Relaxed structures from a DFT study of these cases:
- a 2-atom Mo cluster on TiN(111), with a full layer of F in the places of the next N
- a single Mo adatom on TiN(111), with a full layer of F in the places of the next N
- a 3-atom Mo cluster on TiN(111), with a full layer of F in the places of the next N
- a 4-atom Mo cluster on TiN(111), with a full layer of F in the places of the next N
- a 5-atom Mo cluster on TiN(111), with a full layer of F in the places of the next N
- a 6-atom Mo cluster on TiN(111), with a full layer of F in the places of the next N

They can include metastable forms and reference structures, such as a clean host or a free molecule. Learned potentials proposed many of the starting structures, and made any amorphous part.

A slab (F12Mo4N36O12Ti48, net moment 0.7 μB), relaxed in RPBE with the first 48 atoms held:
112
Lattice="10.3475 0 0 -5.1737 8.9612 0 0 0 27.9" pbc="T T F"
O 1.725 0 2
O 6.898 0 2
O -0.862 1.494 2
O 4.311 1.494 2
O 1.725 2.987 2
O 6.898 2.987 2
O -0.862 4.481 2
O 4.311 4.481 2
O -3.449 5.974 2
O 1.725 5.974 2
O -0.862 7.468 2
O 4.311 7.468 2
Ti 3.449 0 2.95
Ti 8.623 0 2.95
Ti 0.862 1.494 2.95
Ti 6.036 1.494 2.95
Ti -1.725 2.987 2.95
Ti 3.449 2.987 2.95
Ti 0.862 4.481 2.95
Ti 6.036 4.481 2.95
Ti -1.725 5.974 2.95
Ti 3.449 5.974 2.95
Ti -4.312 7.468 2.95
Ti 0.862 7.468 2.95
N 0 0 4.17
N 5.174 0 4.17
N 2.587 1.494 4.17
N 7.761 1.494 4.17
N 0 2.987 4.17
N 5.174 2.987 4.17
N -2.587 4.481 4.17
N 2.587 4.481 4.17
N 0 5.974 4.17
N 5.174 5.974 4.17
N -2.587 7.468 4.17
N 2.587 7.468 4.17
Ti 1.725 0 5.389
Ti 6.898 0 5.389
Ti -0.862 1.494 5.389
Ti 4.311 1.494 5.389
Ti 1.725 2.987 5.389
Ti 6.898 2.987 5.389
Ti -0.862 4.481 5.389
Ti 4.311 4.481 5.389
Ti -3.449 5.974 5.389
Ti 1.725 5.974 5.389
Ti -0.862 7.468 5.389
Ti 4.311 7.468 5.389
N 8.621 0.003 6.659
N 0.862 1.494 6.669
N 6.038 1.492 6.658
N 3.447 2.991 6.659
N 8.621 2.983 6.657
N 0.866 4.48 6.658
N 6.036 4.48 6.669
N -1.727 5.977 6.659
N 3.449 5.972 6.658
N -4.307 7.468 6.658
N 0.862 7.468 6.67
N -1.727 8.958 6.658
Ti 5.165 0.008 7.921
Ti 2.599 1.492 7.917
Ti 7.758 1.495 7.924
Ti -0.007 2.995 7.924
Ti 5.169 2.975 7.922
Ti -2.575 4.477 7.919
Ti 2.587 4.485 7.925
Ti -0.005 5.962 7.918
Ti 5.17 5.985 7.919
Ti -2.586 7.469 7.931
Ti 2.598 7.464 7.923
Ti 5.169 8.949 7.918
N 4.311 1.493 9.094
N -0.861 4.479 9.091
N 4.312 7.467 9.094
N 6.902 0.007 9.186
N 9.469 1.5 9.187
N 1.724 3.006 9.187
N 6.903 2.973 9.183
N 4.301 4.48 9.184
N -3.434 5.981 9.191
N 1.733 5.963 9.184
N -0.876 7.462 9.193
N -3.442 8.948 9.181
Ti 3.48 0.063 10.277
Ti 0.865 1.484 10.27
Ti 5.967 1.497 10.278
Ti 3.48 2.925 10.277
Ti -1.697 3.048 10.28
Ti 0.8 4.484 10.277
Ti 6.032 4.473 10.27
Ti -1.696 5.916 10.277
Ti 3.482 6.033 10.277
Ti 0.87 7.469 10.269
Ti 5.967 7.473 10.277
Ti 3.491 8.904 10.278
F 7.76 1.499 11.522
F 2.58 4.484 11.526
F -2.576 7.454 11.53
F 0.011 0.014 11.623
F 2.569 1.493 11.623
F 0.014 2.968 11.615
F 5.179 3.004 11.627
F 5.187 5.955 11.622
F 2.564 7.469 11.627
F 0.011 8.934 11.627
F 7.701 4.476 11.733
F 0.054 6.014 11.829
Mo -0.296 5.8 14.076
Mo -2.213 4.976 14.274
Mo 0.676 4.328 15.868
Mo -1.262 4.677 16.595

A slab (F12Mo4N36O12Ti48, net moment 0.8 μB), relaxed in PBEsol with the first 48 atoms held:
112
Lattice="10.3475 0 0 -5.1737 8.9612 0 0 0 27.9" pbc="T T F"
O 1.725 0 2
O 6.898 0 2
O -0.862 1.494 2
O 4.311 1.494 2
O 1.725 2.987 2
O 6.898 2.987 2
O -0.862 4.481 2
O 4.311 4.481 2
O -3.449 5.974 2
O 1.725 5.974 2
O -0.862 7.468 2
O 4.311 7.468 2
Ti 3.449 0 2.95
Ti 8.623 0 2.95
Ti 0.862 1.494 2.95
Ti 6.036 1.494 2.95
Ti -1.725 2.987 2.95
Ti 3.449 2.987 2.95
Ti 0.862 4.481 2.95
Ti 6.036 4.481 2.95
Ti -1.725 5.974 2.95
Ti 3.449 5.974 2.95
Ti -4.312 7.468 2.95
Ti 0.862 7.468 2.95
N 0 0 4.17
N 5.174 0 4.17
N 2.587 1.494 4.17
N 7.761 1.494 4.17
N 0 2.987 4.17
N 5.174 2.987 4.17
N -2.587 4.481 4.17
N 2.587 4.481 4.17
N 0 5.974 4.17
N 5.174 5.974 4.17
N -2.587 7.468 4.17
N 2.587 7.468 4.17
Ti 1.725 0 5.389
Ti 6.898 0 5.389
Ti -0.862 1.494 5.389
Ti 4.311 1.494 5.389
Ti 1.725 2.987 5.389
Ti 6.898 2.987 5.389
Ti -0.862 4.481 5.389
Ti 4.311 4.481 5.389
Ti -3.449 5.974 5.389
Ti 1.725 5.974 5.389
Ti -0.862 7.468 5.389
Ti 4.311 7.468 5.389
N 8.623 0.002 6.61
N 0.86 1.497 6.618
N 6.037 1.494 6.61
N -1.724 2.988 6.613
N 3.446 2.99 6.611
N 0.862 4.482 6.616
N 6.04 4.481 6.618
N -1.723 5.974 6.616
N 3.448 5.972 6.612
N -4.308 7.466 6.611
N 0.86 7.464 6.619
N -1.726 8.959 6.612
Ti 5.168 0.006 7.844
Ti 2.592 1.495 7.844
Ti 7.761 1.495 7.843
Ti 5.169 2.981 7.843
Ti 2.584 4.482 7.847
Ti 5.172 5.979 7.844
Ti -2.584 7.466 7.847
Ti 2.595 7.465 7.844
Ti 5.171 8.955 7.843
Ti -0.008 3 7.859
Ti -2.572 4.481 7.859
Ti -0.007 5.963 7.86
N 6.911 0.021 9.045
N 4.31 1.492 9.014
N -0.862 4.481 9.042
N 4.29 4.48 9.049
N 4.311 7.466 9.014
N -3.439 8.942 9.048
N 9.479 1.501 9.066
N 1.716 3 9.077
N 6.906 2.985 9.065
N -3.434 5.973 9.078
N 1.721 5.966 9.08
N -0.868 7.46 9.081
Ti 3.467 0.033 10.126
Ti 0.876 1.458 10.109
Ti 5.999 1.5 10.122
Ti -1.718 3.002 10.136
Ti 3.466 2.953 10.121
Ti 0.839 4.481 10.147
Ti 5.999 4.475 10.11
Ti -1.714 5.953 10.149
Ti 3.468 6.007 10.126
Ti 0.888 7.513 10.107
Ti 5.997 7.465 10.121
Ti 3.474 8.933 10.122
F 5.183 0.011 11.406
F 2.572 1.496 11.416
F 7.755 1.485 11.352
F 5.162 2.994 11.406
F 2.6 4.472 11.369
F 5.181 5.963 11.416
F -2.601 7.476 11.367
F 2.592 7.483 11.406
F -5.162 8.956 11.405
F 0.04 2.829 11.494
F 7.603 4.436 11.495
F 0.13 6.187 11.552
Mo -0.236 5.575 13.582
Mo 0.154 3.425 13.761
Mo -2.315 4.822 13.787
Mo -1.585 3.253 15.131

A slab (F12Mo5N36O12Ti48, net moment 1 μB), relaxed in r2SCAN+rVV10 with the first 48 atoms held:
113
Lattice="10.3475 0 0 -5.1737 8.9612 0 0 0 27.9" pbc="T T F"
O 1.725 0 2
O 6.898 0 2
O -0.862 1.494 2
O 4.311 1.494 2
O 1.725 2.987 2
O 6.898 2.987 2
O -0.862 4.481 2
O 4.311 4.481 2
O -3.449 5.974 2
O 1.725 5.974 2
O -0.862 7.468 2
O 4.311 7.468 2
Ti 3.449 0 2.95
Ti 8.623 0 2.95
Ti 0.862 1.494 2.95
Ti 6.036 1.494 2.95
Ti -1.725 2.987 2.95
Ti 3.449 2.987 2.95
Ti 0.862 4.481 2.95
Ti 6.036 4.481 2.95
Ti -1.725 5.974 2.95
Ti 3.449 5.974 2.95
Ti -4.312 7.468 2.95
Ti 0.862 7.468 2.95
N 0 0 4.17
N 5.174 0 4.17
N 2.587 1.494 4.17
N 7.761 1.494 4.17
N 0 2.987 4.17
N 5.174 2.987 4.17
N -2.587 4.481 4.17
N 2.587 4.481 4.17
N 0 5.974 4.17
N 5.174 5.974 4.17
N -2.587 7.468 4.17
N 2.587 7.468 4.17
Ti 1.725 0 5.389
Ti 6.898 0 5.389
Ti -0.862 1.494 5.389
Ti 4.311 1.494 5.389
Ti 1.725 2.987 5.389
Ti 6.898 2.987 5.389
Ti -0.862 4.481 5.389
Ti 4.311 4.481 5.389
Ti -3.449 5.974 5.389
Ti 1.725 5.974 5.389
Ti -0.862 7.468 5.389
Ti 4.311 7.468 5.389
N 8.617 0.004 6.623
N 0.863 1.494 6.635
N 6.038 1.493 6.626
N 3.448 2.989 6.624
N 8.615 2.984 6.622
N 0.867 4.479 6.624
N 6.036 4.481 6.637
N -1.725 5.979 6.624
N 3.45 5.969 6.623
N -4.306 7.471 6.625
N 0.862 7.468 6.637
N -1.725 8.96 6.625
Ti 5.168 0.007 7.874
Ti 2.592 1.493 7.872
Ti 7.754 1.494 7.875
Ti -0.015 3.001 7.858
Ti 5.168 2.98 7.866
Ti -2.574 4.482 7.868
Ti 2.59 4.477 7.866
Ti -0.005 5.961 7.871
Ti 5.17 5.987 7.871
Ti -2.582 7.473 7.865
Ti 2.603 7.465 7.861
Ti 5.161 8.95 7.865
N 4.31 1.493 8.987
N -0.864 4.481 9.011
N 4.311 7.468 9.011
N 6.89 0.023 9.126
N 9.445 1.494 9.09
N 1.752 2.992 9.115
N 6.891 2.966 9.128
N 4.299 4.471 9.117
N 1.739 5.943 9.094
N -3.437 6.001 9.098
N -0.876 7.481 9.125
N -3.42 8.96 9.122
Ti 0.813 1.498 10.133
Ti 0.886 7.431 10.149
Ti 3.512 0.083 10.222
Ti 5.932 1.498 10.223
Ti 3.517 2.91 10.21
Ti -1.69 3.052 10.181
Ti 0.789 4.46 10.174
Ti 6.049 4.509 10.159
Ti -1.683 5.915 10.175
Ti 3.491 6.035 10.175
Ti 5.965 7.488 10.174
Ti 3.479 8.894 10.178
F 7.746 1.492 11.373
F 2.59 4.47 11.363
F -2.587 7.471 11.359
F 0.01 0.04 11.481
F 2.367 1.535 11.525
F 0.015 2.951 11.497
F 7.746 4.495 11.47
F 0.025 5.974 11.465
F 5.198 5.981 11.464
F 2.574 7.452 11.472
F 5.264 3.228 11.631
F 0.153 8.726 11.62
Mo 4.793 0.273 13.688
Mo 4.619 2.48 13.652
Mo 2.297 1.603 13.857
Mo -2.142 8.537 14.982
Mo 3.468 1.801 15.736

A slab (F12Mo5N36O12Ti48, net moment 1 μB), relaxed in r2SCAN+rVV10 with the first 48 atoms held:
113
Lattice="10.3475 0 0 -5.1737 8.9612 0 0 0 27.9" pbc="T T F"
O 1.725 0 2
O 6.898 0 2
O -0.862 1.494 2
O 4.311 1.494 2
O 1.725 2.987 2
O 6.898 2.987 2
O -0.862 4.481 2
O 4.311 4.481 2
O -3.449 5.974 2
O 1.725 5.974 2
O -0.862 7.468 2
O 4.311 7.468 2
Ti 3.449 0 2.95
Ti 8.623 0 2.95
Ti 0.862 1.494 2.95
Ti 6.036 1.494 2.95
Ti -1.725 2.987 2.95
Ti 3.449 2.987 2.95
Ti 0.862 4.481 2.95
Ti 6.036 4.481 2.95
Ti -1.725 5.974 2.95
Ti 3.449 5.974 2.95
Ti -4.312 7.468 2.95
Ti 0.862 7.468 2.95
N 0 0 4.17
N 5.174 0 4.17
N 2.587 1.494 4.17
N 7.761 1.494 4.17
N 0 2.987 4.17
N 5.174 2.987 4.17
N -2.587 4.481 4.17
N 2.587 4.481 4.17
N 0 5.974 4.17
N 5.174 5.974 4.17
N -2.587 7.468 4.17
N 2.587 7.468 4.17
Ti 1.725 0 5.389
Ti 6.898 0 5.389
Ti -0.862 1.494 5.389
Ti 4.311 1.494 5.389
Ti 1.725 2.987 5.389
Ti 6.898 2.987 5.389
Ti -0.862 4.481 5.389
Ti 4.311 4.481 5.389
Ti -3.449 5.974 5.389
Ti 1.725 5.974 5.389
Ti -0.862 7.468 5.389
Ti 4.311 7.468 5.389
N 0.861 1.488 6.623
N 6.032 1.497 6.627
N 3.455 2.986 6.625
N 8.62 2.986 6.633
N 0.861 4.485 6.622
N 6.032 4.476 6.627
N -1.722 5.974 6.624
N 3.449 5.975 6.638
N 0.86 7.465 6.625
N 6.034 7.469 6.625
N -1.724 8.959 6.638
N 3.451 8.96 6.625
Ti 5.183 -0.001 7.872
Ti 10.346 0.001 7.868
Ti 2.582 1.502 7.87
Ti 7.75 1.484 7.873
Ti 0.012 2.987 7.862
Ti 5.177 2.987 7.875
Ti 2.582 4.472 7.869
Ti 7.75 4.489 7.872
Ti -0.002 5.973 7.868
Ti 5.184 5.974 7.873
Ti -2.594 7.458 7.874
Ti 2.58 7.477 7.874
N 1.707 2.987 8.993
N -3.445 5.981 9.007
N 1.728 8.954 9.006
N -0.848 1.472 9.097
N 4.326 1.508 9.122
N 6.876 2.986 9.136
N -0.848 4.501 9.098
N 4.326 4.465 9.122
N 1.707 5.977 9.109
N -0.86 7.449 9.114
N 4.314 7.486 9.114
N -3.467 8.957 9.109
Ti -1.691 2.986 10.121
Ti 6.076 1.401 10.18
Ti 0.905 1.552 10.18
Ti 3.333 2.987 10.163
Ti 0.906 4.421 10.18
Ti 6.076 4.572 10.18
Ti -1.794 5.977 10.187
Ti 3.445 5.974 10.174
Ti 6.073 7.401 10.189
Ti 0.899 7.535 10.189
Ti -1.728 8.959 10.174
Ti 3.379 8.958 10.187
F -0.002 0.005 11.363
F -0.002 5.969 11.363
F 5.142 0.007 11.486
F 2.604 1.483 11.483
F -0.048 2.986 11.478
F 5.056 2.987 11.463
F 2.605 4.49 11.483
F 5.143 5.965 11.485
F 2.601 7.444 11.477
F -2.572 7.49 11.476
F 7.843 1.597 11.577
F -2.505 4.375 11.578
Mo 7.536 2.987 13.381
Mo 5.335 2.988 13.708
Mo 8.45 2.984 15.449
Mo 6.264 1.912 15.73
Mo 6.249 4.079 15.72

A slab (F12Mo5N36O12Ti48), relaxed in r2SCAN+rVV10 with the first 48 atoms held:
113
Lattice="10.3475 0 0 -5.1737 8.9612 0 0 0 27.9" pbc="T T F"
O 1.725 0 2
O 6.898 0 2
O -0.862 1.494 2
O 4.311 1.494 2
O 1.725 2.987 2
O 6.898 2.987 2
O -0.862 4.481 2
O 4.311 4.481 2
O -3.449 5.974 2
O 1.725 5.974 2
O -0.862 7.468 2
O 4.311 7.468 2
Ti 3.449 0 2.95
Ti 8.623 0 2.95
Ti 0.862 1.494 2.95
Ti 6.036 1.494 2.95
Ti -1.725 2.987 2.95
Ti 3.449 2.987 2.95
Ti 0.862 4.481 2.95
Ti 6.036 4.481 2.95
Ti -1.725 5.974 2.95
Ti 3.449 5.974 2.95
Ti -4.312 7.468 2.95
Ti 0.862 7.468 2.95
N 0 0 4.17
N 5.174 0 4.17
N 2.587 1.494 4.17
N 7.761 1.494 4.17
N 0 2.987 4.17
N 5.174 2.987 4.17
N -2.587 4.481 4.17
N 2.587 4.481 4.17
N 0 5.974 4.17
N 5.174 5.974 4.17
N -2.587 7.468 4.17
N 2.587 7.468 4.17
Ti 1.725 0 5.389
Ti 6.898 0 5.389
Ti -0.862 1.494 5.389
Ti 4.311 1.494 5.389
Ti 1.725 2.987 5.389
Ti 6.898 2.987 5.389
Ti -0.862 4.481 5.389
Ti 4.311 4.481 5.389
Ti -3.449 5.974 5.389
Ti 1.725 5.974 5.389
Ti -0.862 7.468 5.389
Ti 4.311 7.468 5.389
N 8.633 0.001 6.629
N 0.866 1.489 6.607
N 6.035 1.496 6.629
N -1.73 2.999 6.606
N 3.445 2.983 6.628
N 0.857 4.489 6.609
N 6.017 4.473 6.618
N -1.72 5.969 6.609
N 3.447 5.98 6.631
N 0.881 7.477 6.619
N 6.036 7.457 6.627
N -1.71 8.95 6.628
Ti 2.569 1.452 7.833
Ti 7.764 1.504 7.821
Ti 0.008 2.965 7.816
Ti 2.586 4.485 7.842
Ti 7.716 4.502 7.849
Ti 0.003 6.023 7.844
Ti -2.579 7.451 7.847
Ti -5.127 8.959 7.848
Ti 5.145 2.985 7.881
Ti 5.166 5.954 7.862
Ti 2.605 7.499 7.894
Ti 0.033 8.956 7.866
N -0.832 1.484 9.028
N 1.729 2.954 9.007
N -0.876 4.506 8.984
N 1.719 5.995 9.049
N 1.705 0.056 9.102
N 4.333 1.508 9.101
N 6.866 3.004 9.057
N 4.348 4.477 9.13
N 6.888 5.96 9.095
N -0.836 7.467 9.101
N 4.288 7.463 9.109
N 1.716 8.911 9.129
Ti -1.719 3.039 10.084
Ti 0.818 4.468 10.085
Ti -4.279 7.484 10.117
Ti -1.733 8.938 10.116
Ti 8.59 0.118 10.242
Ti 6.211 1.478 10.248
Ti 3.364 3.076 10.24
Ti -1.716 5.924 10.224
Ti 0.785 1.674 10.347
Ti 3.348 5.813 10.292
Ti 6.114 4.457 10.365
Ti 0.842 7.325 10.397
F 5.102 0.111 11.306
F 5.109 2.751 11.314
F 5.112 6.169 11.301
F 2.773 7.435 11.341
F 2.672 1.414 11.441
F -2.596 7.516 11.413
F -5.128 8.907 11.398
F 3.443 4.374 11.918
F 7.618 0.808 11.992
Mo -2.262 4.226 12.43
Mo -1.16 2.235 12.477
Mo 0.187 5.292 12.49
F 0.671 7.184 12.529
Mo 1.577 3.358 12.567
F 6.164 4.488 12.556
Mo -0.046 3.559 14.182
F 1.828 2.78 14.678

A slab (F12Mo5N36O12Ti48, net moment 0.8 μB), relaxed in RPBE with the first 48 atoms held:
113
Lattice="10.3475 0 0 -5.1737 8.9612 0 0 0 27.9" pbc="T T F"
O 1.725 0 2
O 6.898 0 2
O -0.862 1.494 2
O 4.311 1.494 2
O 1.725 2.987 2
O 6.898 2.987 2
O -0.862 4.481 2
O 4.311 4.481 2
O -3.449 5.974 2
O 1.725 5.974 2
O -0.862 7.468 2
O 4.311 7.468 2
Ti 3.449 0 2.95
Ti 8.623 0 2.95
Ti 0.862 1.494 2.95
Ti 6.036 1.494 2.95
Ti -1.725 2.987 2.95
Ti 3.449 2.987 2.95
Ti 0.862 4.481 2.95
Ti 6.036 4.481 2.95
Ti -1.725 5.974 2.95
Ti 3.449 5.974 2.95
Ti -4.312 7.468 2.95
Ti 0.862 7.468 2.95
N 0 0 4.17
N 5.174 0 4.17
N 2.587 1.494 4.17
N 7.761 1.494 4.17
N 0 2.987 4.17
N 5.174 2.987 4.17
N -2.587 4.481 4.17
N 2.587 4.481 4.17
N 0 5.974 4.17
N 5.174 5.974 4.17
N -2.587 7.468 4.17
N 2.587 7.468 4.17
Ti 1.725 0 5.389
Ti 6.898 0 5.389
Ti -0.862 1.494 5.389
Ti 4.311 1.494 5.389
Ti 1.725 2.987 5.389
Ti 6.898 2.987 5.389
Ti -0.862 4.481 5.389
Ti 4.311 4.481 5.389
Ti -3.449 5.974 5.389
Ti 1.725 5.974 5.389
Ti -0.862 7.468 5.389
Ti 4.311 7.468 5.389
N 8.621 0.004 6.658
N 0.863 1.494 6.668
N 6.039 1.494 6.659
N 3.447 2.99 6.658
N 8.62 2.983 6.658
N 0.866 4.481 6.659
N 6.036 4.481 6.669
N -1.727 5.975 6.659
N 3.447 5.973 6.658
N -4.307 7.468 6.659
N 0.862 7.468 6.669
N -1.727 8.959 6.658
Ti 5.164 0.009 7.918
Ti 2.597 1.494 7.926
Ti 7.761 1.493 7.932
Ti -0.009 2.997 7.915
Ti 5.164 2.978 7.914
Ti -2.576 4.476 7.921
Ti 2.591 4.483 7.924
Ti -0.009 5.966 7.924
Ti 5.166 5.984 7.924
Ti -2.581 7.467 7.922
Ti 2.598 7.471 7.919
Ti 5.167 8.952 7.917
N 4.31 1.494 9.093
N -0.862 4.481 9.096
N 4.312 7.467 9.094
N 6.897 0.017 9.195
N 9.47 1.493 9.178
N 1.743 2.996 9.189
N 6.898 2.971 9.192
N 4.298 4.484 9.182
N -3.445 5.982 9.185
N 1.728 5.967 9.184
N -0.875 7.466 9.182
N -3.431 8.953 9.188
Ti 3.486 0.05 10.28
Ti 0.85 1.494 10.268
Ti 5.973 1.501 10.279
Ti 3.493 2.937 10.283
Ti -1.683 3.042 10.277
Ti 0.795 4.472 10.276
Ti 6.03 4.486 10.269
Ti -1.689 5.92 10.276
Ti 3.483 6.031 10.277
Ti 0.859 7.458 10.268
Ti 5.969 7.476 10.276
Ti 3.489 8.904 10.276
F 7.745 1.488 11.53
F 2.593 4.479 11.526
F -2.58 7.471 11.524
F 0.008 0.016 11.623
F 2.564 1.492 11.61
F 0.008 2.972 11.625
F 7.737 4.478 11.621
F 0.014 5.986 11.626
F 5.186 5.961 11.626
F 2.559 7.475 11.627
F 5.198 3.076 11.804
F 0.028 8.867 11.838
Mo 5.348 0.427 14.054
Mo 5.223 2.658 14.145
Mo 3.792 1.931 15.951
Mo -0.181 8.66 16.229
Mo 5.938 1.846 16.505

A slab (F12Mo5N36O12Ti48), relaxed in PBEsol with the first 48 atoms held:
113
Lattice="10.3475 0 0 -5.1737 8.9612 0 0 0 27.9" pbc="T T F"
O 1.725 0 2
O 6.898 0 2
O -0.862 1.494 2
O 4.311 1.494 2
O 1.725 2.987 2
O 6.898 2.987 2
O -0.862 4.481 2
O 4.311 4.481 2
O -3.449 5.974 2
O 1.725 5.974 2
O -0.862 7.468 2
O 4.311 7.468 2
Ti 3.449 0 2.95
Ti 8.623 0 2.95
Ti 0.862 1.494 2.95
Ti 6.036 1.494 2.95
Ti -1.725 2.987 2.95
Ti 3.449 2.987 2.95
Ti 0.862 4.481 2.95
Ti 6.036 4.481 2.95
Ti -1.725 5.974 2.95
Ti 3.449 5.974 2.95
Ti -4.312 7.468 2.95
Ti 0.862 7.468 2.95
N 0 0 4.17
N 5.174 0 4.17
N 2.587 1.494 4.17
N 7.761 1.494 4.17
N 0 2.987 4.17
N 5.174 2.987 4.17
N -2.587 4.481 4.17
N 2.587 4.481 4.17
N 0 5.974 4.17
N 5.174 5.974 4.17
N -2.587 7.468 4.17
N 2.587 7.468 4.17
Ti 1.725 0 5.389
Ti 6.898 0 5.389
Ti -0.862 1.494 5.389
Ti 4.311 1.494 5.389
Ti 1.725 2.987 5.389
Ti 6.898 2.987 5.389
Ti -0.862 4.481 5.389
Ti 4.311 4.481 5.389
Ti -3.449 5.974 5.389
Ti 1.725 5.974 5.389
Ti -0.862 7.468 5.389
Ti 4.311 7.468 5.389
N 3.459 0.007 6.614
N 0.871 1.495 6.589
N 6.024 1.493 6.621
N 3.459 2.979 6.616
N 8.601 2.99 6.599
N 0.868 4.487 6.613
N 6.036 4.476 6.61
N -1.721 5.978 6.614
N 3.452 5.972 6.611
N -4.307 7.459 6.612
N 0.862 7.471 6.612
N 3.426 8.954 6.6
Ti 10.329 0.013 7.785
Ti 2.581 1.492 7.846
Ti 7.748 1.489 7.842
Ti -0.021 2.98 7.79
Ti 2.6 4.47 7.826
Ti 7.747 4.486 7.839
Ti -2.575 7.478 7.825
Ti 2.57 7.453 7.845
Ti 5.176 3.004 7.87
Ti 0.015 5.995 7.861
Ti 5.185 5.95 7.859
Ti 0.001 8.945 7.871
N 9.449 1.492 8.93
N 1.743 0.021 9.034
N 1.755 2.971 9.042
N -0.864 4.485 9.019
N 4.299 7.452 9.017
N 4.299 1.493 9.099
N 6.889 3.006 9.092
N 4.356 4.462 9.05
N 6.886 5.937 9.083
N 1.707 6.011 9.081
N -0.828 7.491 9.056
N 1.714 8.946 9.1
Ti 0.752 1.491 10.022
Ti 8.663 0.032 10.083
Ti -1.695 2.947 10.086
Ti 0.872 4.457 10.07
Ti 3.453 5.912 10.107
Ti -1.706 6.013 10.108
Ti -4.308 7.502 10.062
Ti 6.009 1.51 10.207
Ti 3.557 3.027 10.239
Ti -1.659 8.925 10.241
Ti 6.011 4.443 10.329
Ti 0.827 7.518 10.332
F 0.02 0.021 11.34
F 2.295 1.552 11.287
F 0.021 2.968 11.343
F -2.302 4.465 11.283
F -0.039 5.789 11.341
F 5.09 6.196 11.304
F 2.84 7.458 11.265
F 7.887 1.475 11.384
F -2.736 7.357 11.404
F 2.441 4.49 11.458
F 0.925 7.735 12.421
F 6.112 4.471 12.474
Mo 4.86 0.279 12.554
Mo 5.198 2.743 12.679
Mo 3.001 2.462 13.16
Mo 3.022 0.005 13.917
Mo 4.172 1.618 14.94

A slab (F12Mo6N36O12Ti48, net moment 0.9 μB), relaxed in r2SCAN+rVV10 with the first 48 atoms held:
114
Lattice="10.3475 0 0 -5.1737 8.9612 0 0 0 27.9" pbc="T T F"
O 1.725 0 2
O 6.898 0 2
O -0.862 1.494 2
O 4.311 1.494 2
O 1.725 2.987 2
O 6.898 2.987 2
O -0.862 4.481 2
O 4.311 4.481 2
O -3.449 5.974 2
O 1.725 5.974 2
O -0.862 7.468 2
O 4.311 7.468 2
Ti 3.449 0 2.95
Ti 8.623 0 2.95
Ti 0.862 1.494 2.95
Ti 6.036 1.494 2.95
Ti -1.725 2.987 2.95
Ti 3.449 2.987 2.95
Ti 0.862 4.481 2.95
Ti 6.036 4.481 2.95
Ti -1.725 5.974 2.95
Ti 3.449 5.974 2.95
Ti -4.312 7.468 2.95
Ti 0.862 7.468 2.95
N 0 0 4.17
N 5.174 0 4.17
N 2.587 1.494 4.17
N 7.761 1.494 4.17
N 0 2.987 4.17
N 5.174 2.987 4.17
N -2.587 4.481 4.17
N 2.587 4.481 4.17
N 0 5.974 4.17
N 5.174 5.974 4.17
N -2.587 7.468 4.17
N 2.587 7.468 4.17
Ti 1.725 0 5.389
Ti 6.898 0 5.389
Ti -0.862 1.494 5.389
Ti 4.311 1.494 5.389
Ti 1.725 2.987 5.389
Ti 6.898 2.987 5.389
Ti -0.862 4.481 5.389
Ti 4.311 4.481 5.389
Ti -3.449 5.974 5.389
Ti 1.725 5.974 5.389
Ti -0.862 7.468 5.389
Ti 4.311 7.468 5.389
N 8.624 0 6.626
N 0.857 1.49 6.624
N 6.034 1.495 6.625
N 3.454 2.984 6.625
N 8.622 2.985 6.637
N 0.862 4.485 6.624
N 6.036 4.475 6.625
N -1.72 5.976 6.624
N 3.448 5.974 6.637
N 0.861 7.465 6.626
N 6.03 7.47 6.624
N -1.724 8.96 6.636
Ti 5.183 -0.001 7.875
Ti 10.344 0.001 7.871
Ti 2.575 1.505 7.866
Ti 7.753 1.485 7.874
Ti 0.014 2.988 7.867
Ti 5.178 2.984 7.869
Ti -2.593 4.493 7.868
Ti 2.581 4.467 7.869
Ti 0.004 5.978 7.869
Ti 5.188 5.972 7.868
Ti -2.599 7.455 7.865
Ti 2.579 7.475 7.874
N 6.896 0 8.993
N 1.724 2.987 9.014
N -3.45 5.974 9.014
N 1.687 0 9.085
N 4.337 1.497 9.122
N 9.478 1.474 9.123
N 6.884 2.973 9.12
N -0.847 4.508 9.094
N 4.327 4.452 9.092
N 1.71 5.987 9.12
N -0.837 7.464 9.12
N 4.304 7.488 9.124
Ti -1.775 8.959 10.139
Ti 8.527 0.002 10.212
Ti 6.093 1.414 10.219
Ti 0.893 1.556 10.178
Ti -1.706 3.023 10.151
Ti 3.38 2.976 10.176
Ti 0.907 4.425 10.177
Ti 6.079 4.536 10.177
Ti 3.466 5.935 10.151
Ti -1.795 5.988 10.176
Ti 6.069 7.406 10.178
Ti 0.917 7.546 10.216
F 10.334 0.001 11.371
F 5.176 2.986 11.36
F 0.002 5.977 11.36
F 2.593 1.46 11.476
F -0.016 2.999 11.467
F -2.564 4.476 11.466
F 2.611 4.486 11.467
F 5.157 5.962 11.466
F -2.58 7.5 11.479
F -0.216 8.955 11.539
F 7.89 1.698 11.601
F 2.709 7.265 11.599
Mo 7.56 1.112 13.71
Mo 2.386 7.856 13.705
Mo -0.027 8.945 13.813
Mo 5.946 1.391 15.509
Mo 0.8 7.571 15.532
Mo 7.619 0.017 16.247
